Crystal record: BaZnAl3 (I4mm)

The starting structure is a guess, made by putting other elements into another crystal's structure, and relaxing or resizing it with learned potentials.

Method
Structure relaxed by r2SCAN in our DFT code. Relaxed separately: the hybrid HSE06 (our DFT code).

Computing times, on virtual CPUs of a shared AMD EPYC server
Method | k-points | One run
r2SCAN (our DFT code) | 9×9×9 | 31 s on 1 CPU
r2SCAN+SOC (our DFT code) | 9×9×9 | 85 s on 1 CPU
MS-PBEl (VASP) | 9×9×9 | not given
HSE06 (our DFT code) | 7×7×7 | 79 s on 2 CPUs
One run is the wall time to compute the 5-atom cell from scratch, at fixed geometry with those k-points, plus any analysis of its bands, orbitals and charges, which differs between methods.

The plasma energy is the unscreened one, from the bands' slopes on the Fermi surface, which was sampled on a fine grid of its own, and not on the k-mesh. It is not the plasmon's energy, which is shifted by transitions between bands. Among metals that have been measured, Drude fits to optical data mostly come within 10% of such values for simple and noble metals. They are up to about 40% lower for transition metals and their compounds, and lower still for strongly correlated ones. The mean over directions is a root mean square. The resistivity is only the part that phonons cause in a perfect, ordered crystal, by the Boltzmann equation with harmonic phonons and no thermal expansion. In tests, half of 74 compounds measured 1.1 to 2 times r2SCAN's value, or 1.2 to 2.1 times PBEsol's, in part from their defects. A quarter measured more, carbides often several times as much, and a few about a third less than was computed. The mean over directions is the inverse of the mean conductivity, and is near a polycrystal's value. HSE06 tends to make a metal's bands too wide and its moments too large, so a GGA is often nearer to measurement.

Structure
The crystal is tetragonal (I4mm). Its primitive cell in POSCAR format:
BaZnAl3
1.0
-4.4344 0 0
0 4.4344 0
2.2172 -2.2172 -5.7736
Al Zn Ba
3 1 1
Direct
0.3831 0.3831 0.7663
0.7455 0.2455 0.491
0.2455 0.7455 0.491
0.617 0.617 0.234
0.999 0.999 0.998

Properties
Method | Formation energy (eV/atom) | Volume per atom (Å³) | Resistivity from phonons at 300 K (mean over directions), in μΩ cm | Drude plasma energy (mean over directions), in eV
r2SCAN | −0.293 | 22.71 | 22.7 | 4.51
HSE06 | −0.284 | 22.80 | n/a | n/a

It has no band gap in r2SCAN. It has none in HSE06 either.

Stability
At 0 K, r2SCAN finds no imaginary vibration in a supercell of 135 atoms.